Relaxed crystal structures

Rh2MoO6 (P42/mnm), relaxed in r2SCAN+U:
{"group": "P4_2/mnm", "cell": {"a": 4.547, "c": 9.328}, "sites": [["Mo", "2a", 0, 0, 0], ["Rh", "4e", 0, 0, 0.3323], ["O", "4f", 0.3022, 0.3022, 0], ["O", "8j", 0.3062, 0.3062, 0.3351]]}

ScIrMo3O12 (R-3), relaxed in r2SCAN+U:
{"group": "R-3", "cell": {"a": 9.403, "c": 24.362}, "sites": [["Ir", "6c", 0, 0, 0.1435], ["Sc", "6c", 0, 0, 0.3587], ["Mo", "18f", 0.2835, 0.0072, 0.2486], ["O", "18f", 0.1564, -0.0285, 0.1905], ["O", "18f", 0.1991, 0.0536, 0.3057], ["O", "18f", 0.1845, 0.1581, 0.0968], ["O", "18f", 0.0404, -0.1604, 0.4051]]}

Ir2Mo3O12 (Pbcn), relaxed in r2SCAN+U:
{"group": "Pbcn", "cell": {"a": 12.831, "b": 9.32, "c": 9.4}, "sites": [["Ir", "8d", 0.3812, 0.25, 0.4645], ["Mo", "4c", 0, 0.476, 0.25], ["Mo", "8d", 0.355, 0.3991, 0.122], ["O", "8d", 0.1414, 0.0881, 0.0985], ["O", "8d", 0.0647, 0.3705, 0.1215], ["O", "8d", 0.2601, 0.3221, 0.0083], ["O", "8d", 0.404, 0.0876, 0.3299], ["O", "8d", 0.4772, 0.3222, 0.0803], ["O", "8d", 0.3266, 0.369, 0.305]]}

IrMoO4 (P2/c), relaxed in r2SCAN+U:
{"group": "P2/c", "cell": {"a": 4.422, "b": 5.63, "c": 5.292, "beta": 90.36}, "sites": [["Ir", "2f", 0.5, 0.6418, 0.25], ["Mo", "2e", 0, 0.1464, 0.25], ["O", "4g", 0.2355, 0.1178, 0.9178], ["O", "4g", 0.2729, 0.382, 0.4185]]}

RhMoO4 (Cmmm), relaxed in r2SCAN+U:
{"group": "Cmmm", "cell": {"a": 6.411, "b": 6.495, "c": 3.13}, "sites": [["Rh", "2a", 0, 0, 0], ["Mo", "2c", 0.5, 0, 0.5], ["O", "4h", 0.1989, 0, 0.5], ["O", "4i", 0, 0.3077, 0]]}

ScIrMo2O8 (Immm), relaxed in r2SCAN+U:
{"group": "Immm", "cell": {"a": 6.549, "b": 6.651, "c": 6.223}, "sites": [["Ir", "2a", 0, 0, 0], ["Sc", "2c", 0.5, 0.5, 0], ["Mo", "4j", 0.5, 0, 0.2508], ["O", "8m", 0.2093, 0, 0.2379], ["O", "4g", 0, 0.3042, 0], ["O", "4h", 0, 0.3091, 0.5]]}

ScRhMo2O8 (Immm), relaxed in r2SCAN+U:
{"group": "Immm", "cell": {"a": 6.52, "b": 6.643, "c": 6.223}, "sites": [["Rh", "2a", 0, 0, 0], ["Sc", "2c", 0.5, 0.5, 0], ["Mo", "4j", 0.5, 0, 0.2507], ["O", "8m", 0.2092, 0, 0.239], ["O", "4g", 0, 0.3053, 0], ["O", "4h", 0, 0.3095, 0.5]]}

ScIrMo4O12 (Cmm2), relaxed in r2SCAN+U:
{"group": "Cmm2", "cell": {"a": 6.548, "b": 6.593, "c": 9.524}, "sites": [["Ir", "2a", 0, 0, -0.0007], ["Sc", "2a", 0, 0, 0.3276], ["Mo", "2a", 0, 0, 0.668], ["Mo", "2b", 0, 0.5, 0.1605], ["Mo", "2b", 0, 0.5, 0.4926], ["Mo", "2b", 0, 0.5, 0.8319], ["O", "4d", 0.2016, 0, 0.1607], ["O", "4d", 0.2106, 0, 0.5078], ["O", "4d", 0.1952, 0, 0.8336], ["O", "4e", 0, 0.3031, -0.0018], ["O", "4e", 0, 0.3108, 0.3338], ["O", "4e", 0, 0.3021, 0.6647]]}

ScIrMo6O16 (Immm), relaxed in r2SCAN+U:
{"group": "Immm", "cell": {"a": 6.552, "b": 6.592, "c": 12.71}, "sites": [["Ir", "2a", 0, 0, 0], ["Sc", "2c", 0.5, 0.5, 0], ["Mo", "4i", 0, 0, 0.2488], ["Mo", "4j", 0.5, 0, 0.1232], ["Mo", "4j", 0.5, 0, 0.3751], ["O", "8m", 0.1962, 0, 0.123], ["O", "8m", 0.2059, 0, 0.3701], ["O", "4g", 0, 0.3055, 0], ["O", "4h", 0, 0.3096, 0.5], ["O", "8l", 0, 0.3054, 0.2493]]}

ScIrMo2O8 (C2/m), relaxed in r2SCAN+U:
{"group": "C2/m", "cell": {"a": 9.297, "b": 6.276, "c": 4.651, "beta": 90.69}, "sites": [["Ir", "2a", 0, 0, 0], ["Sc", "2b", 0, 0.5, 0], ["Mo", "4f", 0.25, 0.25, 0.5], ["O", "8j", 0.1044, 0.2396, 0.2063], ["O", "4i", 0.1555, 0, 0.6991], ["O", "4i", 0.6524, 0, 0.6816]]}

Sc3IrMo4O16 (Immm), relaxed in r2SCAN+U:
{"group": "Immm", "cell": {"a": 6.552, "b": 6.689, "c": 12.546}, "sites": [["Ir", "2a", 0, 0, 0], ["Sc", "2c", 0.5, 0.5, 0], ["Sc", "4i", 0, 0, 0.2465], ["Mo", "4j", 0.5, 0, 0.1246], ["Mo", "4j", 0.5, 0, 0.3759], ["O", "8m", 0.2103, 0, 0.1172], ["O", "8m", 0.2107, 0, 0.3731], ["O", "4g", 0, 0.3041, 0], ["O", "4h", 0, 0.3091, 0.5], ["O", "8l", 0, 0.3113, 0.2492]]}

Sc7IrMo8O32 (C2/m), relaxed in r2SCAN+U:
{"group": "C2/m", "cell": {"a": 9.364, "b": 12.644, "c": 9.364, "beta": 91.34}, "sites": [["Ir", "2a", 0, 0, 0], ["Sc", "2b", 0, 0.5, 0], ["Sc", "4g", 0, 0.2467, 0], ["Sc", "2c", 0, 0, 0.5], ["Sc", "2d", 0, 0.5, 0.5], ["Sc", "4h", 0, 0.2502, 0.5], ["Mo", "8j", 0.2503, 0.1248, 0.2504], ["Mo", "8j", 0.2511, 0.3749, 0.2473], ["O", "8j", 0.1045, 0.1175, 0.105], ["O", "8j", 0.1056, 0.3734, 0.1038], ["O", "8j", 0.1051, 0.1255, 0.6068], ["O", "8j", 0.1055, 0.3755, 0.6049], ["O", "4i", 0.153, 0, 0.849], ["O", "4i", 0.6547, 0, 0.8433], ["O", "8j", 0.1564, 0.2506, 0.8464], ["O", "4i", 0.1566, 0, 0.3454], ["O", "4i", 0.6571, 0, 0.3408], ["O", "8j", 0.1551, 0.2504, 0.3418]]}

Sc7IrMo8O32 (C2/m), relaxed in r2SCAN:
{"group": "C2/m", "cell": {"a": 9.613, "b": 11.903, "c": 9.606, "beta": 92.23}, "sites": [["Ir", "2a", 0, 0, 0], ["Sc", "2b", 0, 0.5, 0], ["Sc", "4g", 0, 0.2432, 0], ["Sc", "2c", 0, 0, 0.5], ["Sc", "2d", 0, 0.5, 0.5], ["Sc", "4h", 0, 0.2492, 0.5], ["Mo", "8j", 0.2521, 0.1162, 0.2521], ["Mo", "8j", 0.2512, 0.3846, 0.246], ["O", "8j", 0.1084, 0.1161, 0.1089], ["O", "8j", 0.1082, 0.3737, 0.1062], ["O", "8j", 0.1073, 0.1243, 0.6101], ["O", "8j", 0.1062, 0.3762, 0.6072], ["O", "4i", 0.1438, 0, 0.8583], ["O", "4i", 0.6457, 0, 0.8527], ["O", "8j", 0.1577, 0.2499, 0.844], ["O", "4i", 0.1481, 0, 0.3551], ["O", "4i", 0.6482, 0, 0.351], ["O", "8j", 0.1584, 0.25, 0.3404]]}

Sc7IrMo8O32 (C2/m), relaxed in HSE06:
{"group": "C2/m", "cell": {"a": 9.588, "b": 11.84, "c": 9.582, "beta": 92.39}, "sites": [["Ir", "2a", 0, 0, 0], ["Sc", "2b", 0, 0.5, 0], ["Sc", "4g", 0, 0.2427, 0], ["Sc", "2c", 0, 0, 0.5], ["Sc", "2d", 0, 0.5, 0.5], ["Sc", "4h", 0, 0.2492, 0.5], ["Mo", "8j", 0.252, 0.1157, 0.2518], ["Mo", "8j", 0.2514, 0.385, 0.246], ["O", "8j", 0.1093, 0.1165, 0.1093], ["O", "8j", 0.109, 0.3741, 0.1067], ["O", "8j", 0.1076, 0.124, 0.6104], ["O", "8j", 0.1066, 0.3764, 0.6076], ["O", "4i", 0.144, 0, 0.8577], ["O", "4i", 0.6455, 0, 0.8517], ["O", "8j", 0.158, 0.25, 0.8431], ["O", "4i", 0.149, 0, 0.3548], ["O", "4i", 0.6488, 0, 0.3505], ["O", "8j", 0.1595, 0.2499, 0.3396]]}

Sc7IrMo8O32 (P2), relaxed in r2SCAN+U:
{"group": "P2", "cell": {"a": 9.548, "b": 5.614, "c": 10.233, "beta": 92.47}, "sites": [["Ir", "1a", 0, 0.6465, 0], ["Sc", "1b", 0, 0.6803, 0.5], ["Sc", "1c", 0.5, 0.6959, 0], ["Sc", "1d", 0.5, 0.6763, 0.5], ["Sc", "2e", -0.0055, 0.3271, 0.249], ["Sc", "2e", 0.5083, 0.3146, 0.2513], ["Mo", "2e", 0.2518, 0.1773, 0.0119], ["Mo", "2e", 0.2533, 0.1648, 0.4977], ["Mo", "2e", 0.2507, 0.8225, 0.253], ["Mo", "2e", 0.242, 0.8334, 0.7594], ["O", "2e", 0.3654, 0.1011, 0.3469], ["O", "2e", 0.8551, 0.1062, 0.3348], ["O", "2e", 0.3542, 0.1092, 0.8489], ["O", "2e", 0.8599, 0.1102, 0.8424], ["O", "2e", 0.136, 0.8933, 0.3987], ["O", "2e", 0.6502, 0.8878, 0.4143], ["O", "2e", 0.1364, 0.885, 0.9164], ["O", "2e", 0.6382, 0.8992, 0.9011], ["O", "2e", 0.3848, 0.3887, 0.0723], ["O", "2e", 0.88, 0.3901, 0.0746], ["O", "2e", 0.3838, 0.3847, 0.5782], ["O", "2e", 0.8798, 0.3702, 0.5706], ["O", "2e", 0.1154, 0.6186, 0.1715], ["O", "2e", 0.62, 0.631, 0.1757], ["O", "2e", 0.1116, 0.6182, 0.6734], ["O", "2e", 0.617, 0.6099, 0.6803]]}

Sc7IrMo8O32 (P1), relaxed in r2SCAN+U:
{"group": "P1", "cell": {"a": 7.886, "b": 7.883, "c": 9.364, "alpha": 89.25, "beta": 90.76, "gamma": 72.82}, "sites": [["Mo", "1a", 0, 0, 0], ["Sc", "1a", 0.246, 0.2509, -0.0023], ["Sc", "1a", 0.4964, 0.5022, -0.0019], ["Sc", "1a", 0.7473, 0.7534, -0.0015], ["Sc", "1a", -0.002, 0.0004, 0.4963], ["Sc", "1a", 0.2481, 0.2478, 0.4972], ["Sc", "1a", 0.4947, 0.5062, 0.4923], ["Sc", "1a", 0.7422, 0.7554, 0.4917], ["Ir", "1a", 0.3695, 0.875, 0.2468], ["Mo", "1a", 0.617, 0.1224, 0.2461], ["Mo", "1a", 0.8723, 0.3777, 0.2468], ["Mo", "1a", 0.1267, 0.6246, 0.2494], ["Mo", "1a", 0.3754, 0.8776, 0.7481], ["Mo", "1a", 0.6221, 0.1298, 0.7459], ["Mo", "1a", 0.8698, 0.3787, 0.7449], ["Mo", "1a", 0.1204, 0.6256, 0.7473], ["O", "1a", 0.2179, 0.0225, 0.0978], ["O", "1a", 0.4794, 0.2723, 0.1008], ["O", "1a", 0.729, 0.5186, 0.101], ["O", "1a", 0.9774, 0.7778, 0.1011], ["O", "1a", 0.2268, 0.0201, 0.6054], ["O", "1a", 0.4795, 0.2686, 0.6017], ["O", "1a", 0.7287, 0.5198, 0.6022], ["O", "1a", 0.978, 0.7707, 0.6048], ["O", "1a", 0.014, 0.2246, 0.893], ["O", "1a", 0.2651, 0.4855, 0.8937], ["O", "1a", 0.5134, 0.7346, 0.895], ["O", "1a", 0.7717, 0.9835, 0.893], ["O", "1a", 0.0192, 0.2286, 0.3884], ["O", "1a", 0.2651, 0.4769, 0.3945], ["O", "1a", 0.5204, 0.7289, 0.3968], ["O", "1a", 0.7718, 0.9824, 0.3896], ["O", "1a", 0.1469, 0.8512, 0.8473], ["O", "1a", 0.4054, 0.0967, 0.8422], ["O", "1a", 0.6533, 0.3461, 0.841], ["O", "1a", 0.9026, 0.5926, 0.8434], ["O", "1a", 0.153, 0.8406, 0.3411], ["O", "1a", 0.4059, 0.0953, 0.3396], ["O", "1a", 0.655, 0.3438, 0.3396], ["O", "1a", 0.9018, 0.5937, 0.3398], ["O", "1a", 0.8463, 0.1511, 0.1451], ["O", "1a", 0.0906, 0.4098, 0.1511], ["O", "1a", 0.3378, 0.6555, 0.1555], ["O", "1a", 0.5896, 0.9082, 0.1536], ["O", "1a", 0.8425, 0.1568, 0.6534], ["O", "1a", 0.0938, 0.4053, 0.6558], ["O", "1a", 0.3408, 0.6579, 0.6569], ["O", "1a", 0.5925, 0.9052, 0.6563]]}
